Relaxed structures from a DFT study of N on S's site in free-standing monolayer 1T-HfS2

They can include metastable forms and reference structures, such as a clean host or a free molecule. Learned potentials proposed many of the starting structures, and made any amorphous part.

A slab (Hf36NS71, charge +2, net moment 1 μB), relaxed in r2SCAN+rVV10:
108
Lattice="21.7999 0 0 -10.8999 18.8793 0 0 0 19" pbc="T T F"
S 1.884 1.011 7.986
S 19.921 1.01 7.983
S 0.002 4.27 7.981
S 5.471 1.042 8.089
S 9.088 1.043 8.123
S 12.712 1.042 8.119
S 16.331 1.041 8.082
S 3.624 4.189 8.06
S 7.269 4.193 8.096
S 10.899 4.189 8.109
S 14.531 4.193 8.09
S 18.178 4.189 8.053
S 5.45 7.346 8.095
S 9.082 7.343 8.1
S 12.716 7.343 8.096
S 16.352 7.347 8.089
S -1.819 7.365 8.08
S 1.823 7.364 8.083
S -3.629 10.498 8.118
S 0.002 10.5 8.127
S 3.632 10.497 8.121
S 7.262 10.493 8.111
S 10.9 10.491 8.1
S 14.539 10.494 8.108
S -5.441 13.637 8.123
S -1.813 13.639 8.141
S 1.815 13.638 8.141
S 5.444 13.636 8.122
S 9.081 13.636 8.097
S 12.721 13.636 8.097
S -7.249 16.768 8.09
S -3.625 16.778 8.133
S 0.001 16.779 8.142
S 3.627 16.777 8.129
S 7.252 16.767 8.086
S 10.902 16.794 8.063
Hf 3.615 0.011 9.506
Hf 18.187 0.012 9.499
Hf 0.001 0.186 9.513
Hf -1.656 3.056 9.507
Hf 1.658 3.056 9.512
Hf 5.396 3.149 9.503
Hf 12.731 3.147 9.547
Hf 16.405 3.15 9.494
Hf -3.607 6.245 9.493
Hf 3.609 6.246 9.5
Hf 0.001 6.272 9.497
Hf 7.253 6.285 9.528
Hf 10.901 6.29 9.535
Hf 14.548 6.286 9.521
Hf -5.442 9.429 9.545
Hf 9.081 9.442 9.537
Hf 12.721 9.443 9.534
Hf 10.901 12.604 9.529
Hf -9.112 15.779 9.504
Hf 9.114 15.78 9.503
Hf 7.257 0.009 9.566
Hf 10.901 0.006 9.573
Hf 14.546 0.009 9.56
Hf 9.07 3.147 9.551
Hf -1.817 9.427 9.558
Hf 1.819 9.427 9.561
Hf 5.444 9.429 9.551
Hf -7.272 12.6 9.551
Hf -3.637 12.585 9.572
Hf 0.001 12.582 9.58
Hf 3.639 12.585 9.573
Hf 7.274 12.6 9.552
Hf -5.461 15.739 9.567
Hf -1.82 15.736 9.583
Hf 1.822 15.736 9.581
Hf 5.464 15.74 9.564
N 0 2.1 10.21
S 3.582 2.1 10.936
S 18.218 2.101 10.929
S -1.792 5.202 10.928
S 1.791 5.202 10.932
S -9.109 17.875 10.937
S 9.109 17.877 10.934
S 7.245 2.115 10.976
S 10.902 2.111 10.993
S 14.559 2.115 10.97
S 5.432 5.236 10.961
S 16.369 5.235 10.953
S 9.078 5.252 10.978
S 12.725 5.251 10.974
S -3.634 8.363 10.968
S 0 8.37 10.975
S 3.635 8.364 10.973
S 7.269 8.383 10.979
S 10.901 8.391 10.975
S 14.533 8.382 10.973
S -5.459 11.531 10.992
S -1.821 11.528 11.007
S 1.822 11.529 11.008
S 5.46 11.532 10.994
S 9.092 11.541 10.98
S 12.71 11.54 10.978
S -7.29 14.696 10.977
S -3.642 14.684 11.011
S 0.002 14.684 11.019
S 3.644 14.685 11.009
S 7.292 14.698 10.976
S 10.901 14.706 10.963
S -5.467 17.842 10.982
S -1.82 17.841 11.011
S 1.824 17.841 11.008
S 5.47 17.844 10.977

A slab (Hf36NS71, charge +2, net moment 3 μB), relaxed in r2SCAN+rVV10:
108
Lattice="21.7999 0 0 -10.8999 18.8793 0 0 0 19" pbc="T T F"
S 1.886 1.017 7.993
S 19.917 1.016 7.99
S 0.002 4.274 7.991
S 5.475 1.044 8.086
S 9.088 1.045 8.125
S 12.712 1.045 8.124
S 16.326 1.043 8.083
S 3.623 4.192 8.071
S 7.273 4.195 8.102
S 10.9 4.192 8.119
S 14.527 4.195 8.1
S 18.178 4.192 8.07
S 5.451 7.347 8.104
S 9.084 7.343 8.112
S 12.714 7.344 8.11
S 16.349 7.349 8.103
S -1.82 7.365 8.089
S 1.823 7.365 8.089
S -3.631 10.496 8.125
S 0.001 10.497 8.127
S 3.632 10.495 8.125
S 7.263 10.491 8.118
S 10.9 10.485 8.107
S 14.537 10.491 8.117
S -5.443 13.635 8.125
S -1.816 13.638 8.14
S 1.816 13.637 8.139
S 5.444 13.634 8.124
S 9.078 13.631 8.103
S 12.723 13.631 8.104
S -7.247 16.764 8.093
S -3.626 16.779 8.129
S 0 16.781 8.14
S 3.627 16.779 8.126
S 7.249 16.764 8.089
S 10.901 16.793 8.094
Hf 3.632 0.013 9.502
Hf 18.171 0.012 9.499
Hf 0 0.193 9.505
Hf -1.657 3.062 9.514
Hf 1.659 3.062 9.518
Hf 5.405 3.152 9.503
Hf 16.395 3.151 9.5
Hf -3.609 6.255 9.503
Hf 0.002 6.281 9.505
Hf 3.611 6.253 9.505
Hf 7.256 6.288 9.537
Hf 10.9 6.29 9.549
Hf 14.542 6.288 9.533
Hf 9.08 9.44 9.549
Hf 12.72 9.44 9.548
Hf 10.9 12.587 9.532
Hf -9.093 15.76 9.512
Hf 9.093 15.76 9.511
Hf 7.263 0.008 9.566
Hf 10.9 0.007 9.573
Hf 14.538 0.007 9.562
Hf 9.072 3.147 9.557
Hf 12.727 3.147 9.555
Hf -5.442 9.431 9.555
Hf -1.815 9.432 9.562
Hf 1.818 9.431 9.563
Hf 5.443 9.43 9.556
Hf -7.267 12.59 9.555
Hf -3.635 12.584 9.572
Hf 0.001 12.581 9.574
Hf 3.637 12.584 9.571
Hf 7.268 12.59 9.555
Hf -5.449 15.736 9.565
Hf -1.819 15.736 9.576
Hf 1.82 15.735 9.574
Hf 5.451 15.736 9.562
N 0 2.102 10.216
S 3.585 2.098 10.932
S 18.215 2.098 10.928
S -1.791 5.203 10.933
S 1.791 5.204 10.936
S -9.107 17.877 10.92
S 9.107 17.877 10.92
S 7.243 2.112 10.977
S 10.901 2.108 10.997
S 14.558 2.111 10.974
S 5.432 5.234 10.962
S 9.076 5.249 10.986
S 12.725 5.249 10.984
S 16.369 5.233 10.957
S -3.632 8.366 10.975
S 0 8.374 10.98
S 3.632 8.365 10.977
S 7.267 8.384 10.985
S 10.901 8.392 10.985
S 14.534 8.383 10.983
S -5.457 11.533 10.998
S -1.819 11.531 11.006
S 1.82 11.532 11.006
S 5.457 11.534 10.998
S 9.091 11.542 10.986
S 12.71 11.542 10.985
S -7.284 14.696 10.98
S -3.639 14.685 11.01
S 0.001 14.684 11.01
S 3.641 14.685 11.007
S 7.285 14.697 10.979
S 10.9 14.702 10.955
S -5.465 17.841 10.981
S -1.82 17.838 11.008
S 1.822 17.838 11.005
S 5.467 17.842 10.978

A slab (Hf36NS71, charge +1), relaxed in r2SCAN+rVV10:
108
Lattice="21.7999 0 0 -10.8999 18.8793 0 0 0 19" pbc="T T F"
S 19.886 0.848 7.927
S 18.24 4.154 7.947
S 0.126 4.381 7.928
S 12.698 1.046 8.123
S 16.311 1.016 8.059
S 9.051 1.069 8.146
S 14.564 4.178 8.091
S 3.691 4.251 8.13
S 12.729 7.335 8.146
S 16.381 7.325 8.092
S -1.807 7.393 8.06
S 1.887 7.405 8.125
S -3.639 10.506 8.124
S 0.009 10.514 8.134
S -1.834 13.649 8.137
S 1.812 13.638 8.149
S -5.483 13.653 8.146
S 7.247 16.689 8.124
S 10.881 16.704 8.13
S -3.676 16.807 8.142
S -0.021 16.79 8.137
S 3.616 16.761 8.132
S 5.346 1.069 8.197
S 1.499 1.233 8.25
S 7.263 4.213 8.189
S 10.905 4.197 8.153
S 9.095 7.343 8.192
S 5.491 7.367 8.177
S 3.658 10.502 8.174
S 7.282 10.48 8.193
S 10.905 10.478 8.192
S 14.535 10.484 8.154
S 5.45 13.607 8.173
S 9.082 13.587 8.176
S 12.7 13.63 8.189
S -7.335 16.862 8.197
Hf -1.646 3.048 9.146
Hf 16.419 3.119 9.473
Hf -3.574 6.247 9.474
Hf 14.579 6.267 9.532
Hf -0.003 6.351 9.464
Hf 7.215 18.853 9.462
Hf 7.256 0.024 9.567
Hf 10.893 0.007 9.571
N 0.426 1.852 9.625
Hf 12.744 3.142 9.558
Hf 5.458 3.179 9.633
Hf 9.095 3.157 9.604
Hf 1.881 3.383 9.572
Hf 7.298 6.302 9.644
Hf 10.933 6.285 9.602
Hf 3.685 6.389 9.59
Hf -5.432 9.418 9.559
Hf 9.105 9.427 9.642
Hf 12.741 9.415 9.602
Hf -1.817 9.457 9.554
Hf 1.812 9.478 9.583
Hf 5.466 9.467 9.633
Hf -3.643 12.589 9.572
Hf -0.015 12.605 9.578
Hf 3.616 12.596 9.602
Hf 7.251 12.559 9.632
Hf 10.908 12.555 9.643
Hf 14.53 12.571 9.604
Hf 9.026 15.64 9.588
Hf -5.476 15.73 9.567
Hf -1.841 15.747 9.568
Hf 1.793 15.737 9.577
Hf 5.415 15.718 9.581
Hf 12.693 15.71 9.633
Hf 10.728 18.706 9.571
Hf 3.618 18.871 9.552
Hf 3.628 0.003 9.713
S 18.379 2.118 10.792
S -1.728 5.05 10.793
S 16.437 5.194 10.92
S 7.262 2.1 11.034
S 10.928 2.1 11.009
S 14.614 2.107 10.953
S 3.554 2.172 11.03
S 12.775 5.227 10.999
S 1.778 5.329 11.027
S -3.601 8.317 10.955
S 14.578 8.349 11
S -0.014 8.393 10.978
S -5.438 11.513 11.01
S -1.834 11.543 11.005
S 1.794 11.557 11.031
S -7.271 14.687 11.034
S -3.665 14.705 11.004
S -0.03 14.702 11.012
S 3.606 14.695 11.03
S -1.851 17.848 11.003
S 1.803 17.843 11.004
S 5.442 17.842 10.976
S 8.99 17.821 11.026
S -9.187 17.862 11.03
S -5.484 17.85 11.049
S 9.113 5.238 11.053
S 5.444 5.274 11.057
S 3.624 8.419 11.054
S 7.275 8.397 11.073
S 10.934 8.371 11.053
S 5.434 11.547 11.069
S 9.082 11.528 11.073
S 12.737 11.515 11.053
S 7.238 14.679 11.052
S 10.871 14.675 11.057

A slab (Hf36NS71, charge +1), relaxed in r2SCAN+rVV10:
108
Lattice="21.7999 0 0 -10.8999 18.8793 0 0 0 19" pbc="T T F"
S 1.065 1.215 7.848
S 20.743 1.215 7.844
S 9.079 1.069 8.063
S 12.724 1.068 8.056
S 7.234 4.201 8.113
S 10.901 4.212 8.107
S 14.571 4.2 8.1
S 18.271 4.167 8.146
S 12.728 7.365 8.147
S 16.372 7.356 8.143
S -1.825 13.618 8.122
S 1.832 13.616 8.122
S -3.659 16.772 8.119
S 0.002 16.783 8.072
S 3.665 16.769 8.111
S 5.352 0.983 8.178
S 16.454 0.982 8.163
S 3.538 4.168 8.16
S 0.007 4.371 8.162
S -1.798 7.381 8.173
S 1.809 7.381 8.18
S 5.436 7.354 8.156
S 9.075 7.365 8.153
S -3.636 10.495 8.167
S 0.005 10.488 8.168
S 3.645 10.493 8.172
S 7.275 10.513 8.206
S 10.902 10.53 8.216
S 14.531 10.516 8.201
S -5.479 13.623 8.169
S 5.487 13.619 8.167
S 9.102 13.679 8.26
S 12.705 13.681 8.261
S 7.305 16.848 8.258
S -7.296 16.852 8.268
S 10.904 16.878 8.373
Hf 7.338 0.027 9.5
Hf 10.904 0.011 9.502
Hf 14.469 0.027 9.488
Hf 5.384 3.165 9.517
Hf 9.072 3.175 9.545
Hf 12.735 3.175 9.536
Hf 16.423 3.165 9.501
Hf -3.607 6.282 9.548
Hf -1.807 15.728 9.511
Hf 1.814 15.727 9.508
Hf 3.615 6.282 9.562
Hf 7.25 6.292 9.571
Hf 10.904 6.301 9.556
Hf 14.558 6.292 9.557
Hf -5.443 9.437 9.614
Hf 1.823 9.45 9.625
Hf 5.451 9.437 9.624
Hf 9.085 9.437 9.622
Hf 12.723 9.437 9.618
Hf -1.815 9.45 9.62
Hf -3.619 12.565 9.597
Hf 0.004 12.592 9.566
Hf 3.626 12.565 9.599
Hf -5.423 15.656 9.579
Hf 5.43 15.655 9.571
Hf -1.606 3.166 9.704
Hf 1.611 3.166 9.712
Hf 0.004 6.351 9.66
Hf 7.286 12.585 9.676
Hf 10.904 12.594 9.691
Hf 14.522 12.585 9.676
Hf 9.118 15.76 9.693
Hf 12.689 15.76 9.697
Hf -7.05 18.757 9.842
Hf 7.057 18.757 9.827
Hf 0.003 0.199 9.973
N 0.002 2.187 10.512
S 7.254 2.096 10.947
S 10.906 2.093 10.942
S 14.556 2.096 10.934
S 18.264 2.086 10.948
S -1.799 17.845 10.949
S 1.81 17.846 10.944
S 3.541 2.087 10.961
S 5.431 5.214 10.997
S 9.081 5.234 10.991
S 12.731 5.233 10.983
S 16.377 5.213 10.982
S -3.629 8.372 11.03
S 3.635 8.374 11.04
S 7.264 8.366 11.041
S 10.906 8.367 11.036
S 14.546 8.364 11.031
S -1.809 11.576 11.037
S 1.815 11.578 11.039
S -3.601 14.705 11.008
S 0.005 14.717 10.971
S 3.609 14.708 11.005
S -1.797 5.268 11.068
S 1.799 5.268 11.076
S 0.002 8.464 11.081
S -5.424 11.537 11.057
S 5.432 11.539 11.061
S 9.082 11.525 11.1
S 12.726 11.524 11.098
S -7.227 14.7 11.086
S 7.233 14.702 11.082
S -5.309 17.791 11.118
S 5.317 17.792 11.107
S -9.031 17.925 11.148
S 9.033 17.926 11.141
S 10.903 14.702 11.156

A slab (Hf36NS71, net moment 1 μB), relaxed in r2SCAN+rVV10:
108
Lattice="21.7999 0 0 -10.8999 18.8793 0 0 0 19" pbc="T T F"
S 1.883 1.008 7.979
S 19.918 1.007 7.975
S 18.174 4.189 8.049
S 0.001 4.271 7.975
S 5.473 1.039 8.09
S 9.087 1.041 8.132
S 12.709 1.041 8.129
S 16.325 1.038 8.083
S 3.626 4.189 8.056
S 7.271 4.193 8.103
S 10.898 4.189 8.121
S 14.525 4.193 8.097
S 5.451 7.346 8.102
S 9.082 7.342 8.113
S 12.713 7.343 8.11
S 16.347 7.347 8.097
S -1.821 7.366 8.083
S 1.823 7.366 8.086
S -3.632 10.497 8.128
S 0 10.499 8.136
S 3.631 10.495 8.131
S 7.261 10.49 8.123
S 10.898 10.488 8.113
S 14.536 10.491 8.121
S -5.443 13.633 8.132
S 5.442 13.631 8.131
S 9.079 13.63 8.103
S 12.72 13.63 8.104
S -7.248 16.764 8.091
S -3.625 16.775 8.14
S 3.623 16.774 8.136
S 7.248 16.762 8.086
S 10.9 16.788 8.057
S -1.815 13.636 8.151
S 1.814 13.635 8.151
S -0.001 16.777 8.151
Hf 3.612 0.009 9.501
Hf 18.186 0.01 9.494
Hf -0.001 0.186 9.502
Hf -1.658 3.054 9.497
Hf 1.655 3.053 9.501
Hf 5.393 3.147 9.499
Hf 16.403 3.149 9.489
Hf 3.608 6.242 9.497
Hf 18.191 6.243 9.491
Hf 0 6.27 9.493
Hf 7.251 6.283 9.536
Hf 10.899 6.289 9.548
Hf 14.546 6.284 9.53
Hf 12.719 9.442 9.548
Hf 10.899 12.603 9.538
Hf 9.113 15.779 9.498
Hf 12.684 15.779 9.5
Hf 7.255 0.007 9.57
Hf 10.899 0.004 9.582
Hf 14.544 0.007 9.564
Hf 9.067 3.145 9.559
Hf 12.729 3.144 9.556
Hf -5.443 9.427 9.555
Hf -1.819 9.424 9.564
Hf 1.818 9.425 9.567
Hf 5.441 9.427 9.56
Hf 9.079 9.441 9.55
Hf -7.274 12.599 9.56
Hf -3.638 12.582 9.581
Hf -0.001 12.58 9.588
Hf 3.637 12.583 9.581
Hf 7.273 12.599 9.56
Hf -5.464 15.737 9.572
Hf -1.822 15.734 9.59
Hf 1.821 15.734 9.588
Hf 5.463 15.737 9.567
N -0.002 2.098 10.205
S 3.576 2.099 10.929
S 18.221 2.098 10.922
S -1.792 5.195 10.922
S 1.788 5.195 10.927
S -9.113 17.877 10.93
S 9.11 17.878 10.927
S 7.239 2.113 10.978
S 10.9 2.109 11
S 14.562 2.113 10.971
S 5.427 5.231 10.96
S 9.075 5.249 10.986
S 12.725 5.249 10.983
S 16.371 5.23 10.952
S -3.634 8.356 10.971
S -0.002 8.364 10.976
S 3.631 8.358 10.976
S 7.266 8.38 10.987
S 10.9 8.389 10.986
S 14.533 8.379 10.983
S -5.46 11.528 11
S -1.822 11.525 11.014
S 1.82 11.526 11.015
S 5.459 11.53 11.002
S 9.091 11.541 10.988
S 12.707 11.54 10.987
S -7.295 14.698 10.979
S -3.644 14.682 11.017
S 0 14.682 11.025
S 3.644 14.684 11.015
S 7.293 14.699 10.977
S 10.899 14.708 10.962
S -5.472 17.842 10.982
S -1.823 17.839 11.017
S 1.823 17.839 11.014
S 5.471 17.843 10.977

A slab (Hf36NS71, net moment 1 μB), relaxed in r2SCAN+rVV10:
108
Lattice="21.7999 0 0 -10.8999 18.8793 0 0 0 19" pbc="T T F"
S 1.885 1.009 7.986
S 19.921 1.01 7.984
S 0.003 4.269 7.984
S 5.475 1.04 8.092
S 9.091 1.044 8.131
S 12.714 1.044 8.13
S 16.33 1.041 8.09
S 3.629 4.189 8.063
S 7.275 4.193 8.107
S 10.902 4.19 8.127
S 14.53 4.194 8.106
S 18.177 4.19 8.061
S 5.455 7.345 8.105
S 9.087 7.341 8.117
S 12.718 7.341 8.118
S 16.35 7.346 8.106
S -1.819 7.364 8.09
S 1.825 7.363 8.09
S -3.63 10.494 8.13
S 0.002 10.496 8.133
S 3.635 10.493 8.128
S 7.266 10.489 8.124
S 10.903 10.486 8.117
S 14.539 10.49 8.126
S -5.441 13.632 8.13
S -1.813 13.635 8.144
S 1.818 13.635 8.142
S 5.447 13.631 8.128
S 9.083 13.629 8.105
S 12.723 13.629 8.106
S -7.246 16.764 8.092
S -3.624 16.776 8.135
S 0.002 16.779 8.144
S 3.629 16.776 8.133
S 7.252 16.764 8.089
S 10.903 16.789 8.062
Hf 3.617 0.01 9.504
Hf 18.189 0.01 9.501
Hf 0.003 0.184 9.51
Hf -1.653 3.052 9.51
Hf 1.659 3.052 9.511
Hf 5.398 3.148 9.503
Hf 16.408 3.148 9.502
Hf -3.606 6.242 9.502
Hf 3.611 6.243 9.502
Hf 0.003 6.269 9.501
Hf 7.255 6.284 9.541
Hf 14.55 6.284 9.541
Hf 10.903 12.601 9.54
Hf -9.111 15.778 9.503
Hf 9.116 15.778 9.501
Hf 7.258 0.007 9.569
Hf 10.903 0.004 9.578
Hf 14.547 0.007 9.566
Hf 9.072 3.144 9.563
Hf 12.734 3.144 9.562
Hf 10.903 6.288 9.555
Hf -5.439 9.427 9.561
Hf -1.816 9.425 9.566
Hf 1.821 9.425 9.566
Hf 5.445 9.427 9.56
Hf 9.083 9.44 9.553
Hf 12.723 9.441 9.554
Hf -7.27 12.598 9.562
Hf -3.635 12.582 9.578
Hf 0.003 12.58 9.579
Hf 3.64 12.583 9.575
Hf 7.275 12.598 9.559
Hf -5.46 15.737 9.569
Hf -1.818 15.734 9.581
Hf 1.824 15.734 9.579
Hf 5.465 15.737 9.565
N 0.003 2.096 10.214
S 3.582 2.097 10.935
S 18.223 2.096 10.933
S -1.787 5.196 10.933
S 1.793 5.196 10.934
S -9.108 17.875 10.935
S 9.113 17.875 10.933
S 7.243 2.11 10.98
S 10.903 2.105 11.002
S 14.563 2.11 10.978
S 5.432 5.231 10.965
S 9.078 5.247 10.991
S 12.727 5.247 10.991
S 16.374 5.231 10.964
S -3.629 8.359 10.978
S 0.003 8.367 10.979
S 3.635 8.36 10.977
S 7.269 8.381 10.99
S 10.902 8.39 10.992
S 14.536 8.381 10.991
S -5.455 11.531 11.002
S -1.816 11.528 11.01
S 1.823 11.528 11.009
S 5.461 11.532 10.999
S 9.093 11.541 10.989
S 12.711 11.541 10.991
S -7.289 14.699 10.98
S -3.638 14.683 11.011
S 0.003 14.682 11.016
S 3.645 14.683 11.009
S 7.294 14.698 10.977
S 10.902 14.707 10.964
S -5.466 17.84 10.982
S -1.818 17.835 11.011
S 1.825 17.835 11.01
S 5.472 17.84 10.979

A slab (Hf36NS71, charge -1), relaxed in r2SCAN+rVV10:
108
Lattice="21.7999 0 0 -10.8999 18.8793 0 0 0 19" pbc="T T F"
S 1.885 1.008 7.974
S 19.916 1.008 7.972
S 0.001 4.274 7.97
S 5.477 1.04 8.092
S 9.09 1.044 8.141
S 12.709 1.044 8.139
S 16.323 1.04 8.09
S 3.63 4.193 8.055
S 7.276 4.196 8.111
S 10.9 4.192 8.135
S 14.523 4.196 8.109
S 18.171 4.192 8.052
S 9.086 7.344 8.126
S 12.713 7.344 8.125
S -1.823 7.37 8.086
S 1.824 7.37 8.088
S 5.456 7.35 8.111
S 16.344 7.351 8.108
S -3.633 10.498 8.138
S 0.001 10.501 8.141
S 3.634 10.498 8.139
S 7.264 10.491 8.137
S 10.9 10.487 8.128
S 14.536 10.492 8.135
S -5.443 13.632 8.142
S 5.443 13.632 8.142
S 9.079 13.626 8.114
S 12.721 13.627 8.114
S -7.246 16.762 8.094
S -3.624 16.776 8.147
S 3.624 16.776 8.145
S 7.246 16.761 8.093
S 10.9 16.784 8.058
S -1.815 13.637 8.157
S 1.816 13.637 8.157
S 0 16.779 8.159
Hf 3.612 0.011 9.498
Hf 18.187 0.012 9.496
Hf 0 0.189 9.496
Hf -1.657 3.056 9.494
Hf 1.655 3.056 9.495
Hf 5.393 3.148 9.499
Hf 16.404 3.15 9.496
Hf 3.61 6.244 9.498
Hf 18.191 6.245 9.494
Hf 0.001 6.273 9.491
Hf 7.253 6.284 9.547
Hf 14.547 6.286 9.545
Hf 9.114 15.781 9.502
Hf 12.685 15.78 9.501
Hf 7.255 0.008 9.577
Hf 10.9 0.005 9.59
Hf 14.545 0.008 9.574
Hf 9.068 3.145 9.569
Hf 12.73 3.145 9.569
Hf 10.9 6.289 9.562
Hf -5.442 9.429 9.568
Hf -1.819 9.427 9.57
Hf 1.819 9.427 9.571
Hf 5.443 9.429 9.571
Hf 9.08 9.442 9.565
Hf 12.72 9.442 9.563
Hf -7.273 12.6 9.572
Hf -3.637 12.585 9.589
Hf 0 12.581 9.592
Hf 3.638 12.584 9.589
Hf 7.273 12.6 9.573
Hf 10.9 12.603 9.55
Hf -5.463 15.739 9.578
Hf -1.821 15.735 9.595
Hf 1.821 15.736 9.595
Hf 5.463 15.739 9.576
N 0 2.1 10.199
S 3.574 2.1 10.926
S 18.226 2.1 10.924
S -1.788 5.194 10.922
S 1.787 5.194 10.924
S -9.114 17.882 10.928
S 9.113 17.882 10.927
S 7.236 2.114 10.983
S 10.901 2.109 11.011
S 14.565 2.114 10.981
S 5.426 5.231 10.963
S 9.075 5.249 10.998
S 12.726 5.249 10.997
S 16.374 5.231 10.96
S -3.63 8.356 10.979
S 0 8.363 10.979
S 3.63 8.357 10.981
S 7.266 8.381 10.999
S 10.901 8.39 11.001
S 14.535 8.38 10.997
S -5.458 11.531 11.011
S -1.82 11.526 11.019
S 1.82 11.527 11.02
S 5.458 11.532 11.012
S 9.092 11.543 11.001
S 12.709 11.542 11
S -7.295 14.702 10.986
S -3.643 14.685 11.023
S 0 14.683 11.03
S 3.644 14.685 11.022
S 7.295 14.703 10.985
S 10.9 14.712 10.967
S -5.473 17.845 10.985
S -1.823 17.839 11.023
S 1.824 17.839 11.022
S 5.474 17.845 10.983

A slab (Hf36NS71, charge -1), relaxed in HSE06:
108
Lattice="21.8967 0 0 -10.9484 18.9631 0 0 0 19" pbc="T T F"
S 1.896 1.012 7.978
S 20.001 1.012 7.977
S 0 4.297 7.977
S 5.5 1.046 8.097
S 9.13 1.05 8.143
S 16.396 1.045 8.095
S 12.766 1.05 8.143
S 3.646 4.212 8.061
S 7.308 4.215 8.115
S 10.948 4.21 8.139
S 14.588 4.215 8.114
S 18.251 4.212 8.06
S -1.831 7.403 8.095
S 1.831 7.402 8.096
S 5.479 7.382 8.115
S 9.126 7.376 8.129
S 12.771 7.376 8.129
S 16.418 7.383 8.114
S -3.649 10.544 8.143
S 0 10.545 8.147
S 3.649 10.544 8.143
S 7.295 10.537 8.137
S 10.948 10.533 8.128
S 14.601 10.537 8.138
S -5.467 13.693 8.143
S 5.466 13.692 8.142
S 9.119 13.688 8.113
S 12.777 13.689 8.114
S -7.279 16.838 8.097
S 7.278 16.838 8.095
S -3.641 16.852 8.147
S 3.64 16.852 8.147
S 10.948 16.861 8.06
S -1.824 13.697 8.159
S 1.823 13.697 8.159
S 0 16.855 8.159
Hf 3.63 0.011 9.502
Hf 18.266 0.011 9.499
Hf 0 0.193 9.495
Hf -1.659 3.066 9.494
Hf 1.658 3.066 9.494
Hf 5.417 3.164 9.5
Hf 16.479 3.164 9.499
Hf 0 6.3 9.499
Hf 3.624 6.271 9.5
Hf 7.285 6.313 9.547
Hf 14.612 6.313 9.546
Hf 18.273 6.271 9.499
Hf 10.948 12.659 9.545
Hf 9.155 15.851 9.498
Hf 12.741 15.851 9.5
Hf 7.288 0.009 9.575
Hf 10.948 0.005 9.588
Hf 14.609 0.009 9.574
Hf 9.108 3.16 9.57
Hf 12.787 3.16 9.57
Hf 10.948 6.318 9.562
Hf -5.466 9.47 9.569
Hf -1.827 9.468 9.574
Hf 1.827 9.468 9.574
Hf 5.466 9.47 9.569
Hf 9.12 9.484 9.561
Hf 12.776 9.484 9.561
Hf -3.654 12.64 9.588
Hf 0 12.637 9.591
Hf 3.653 12.64 9.588
Hf -7.306 12.656 9.569
Hf 7.305 12.656 9.568
Hf -5.488 15.808 9.574
Hf -1.83 15.806 9.591
Hf 1.829 15.806 9.591
Hf 5.487 15.808 9.574
N 0 2.108 10.186
S 3.59 2.109 10.925
S 18.306 2.108 10.923
S -1.796 5.216 10.923
S 1.795 5.216 10.923
S -9.155 17.961 10.925
S 9.153 17.96 10.923
S 7.268 2.123 10.98
S 10.948 2.117 11.007
S 14.629 2.122 10.979
S 5.45 5.255 10.961
S 9.115 5.273 10.994
S 12.782 5.273 10.994
S 16.446 5.254 10.96
S -3.648 8.394 10.979
S 0 8.403 10.98
S 3.647 8.395 10.979
S 7.298 8.419 10.993
S 10.948 8.429 10.995
S 14.598 8.419 10.994
S -5.483 11.584 11.006
S -1.828 11.58 11.017
S 1.828 11.58 11.016
S 5.483 11.584 11.006
S 9.132 11.595 10.993
S 12.764 11.595 10.993
S 0 14.75 11.023
S -7.328 14.768 10.979
S -3.659 14.751 11.017
S 3.659 14.751 11.016
S 7.327 14.768 10.978
S 10.948 14.777 10.96
S -5.496 17.922 10.981
S -1.831 17.917 11.017
S 1.831 17.917 11.016
S 5.496 17.923 10.979
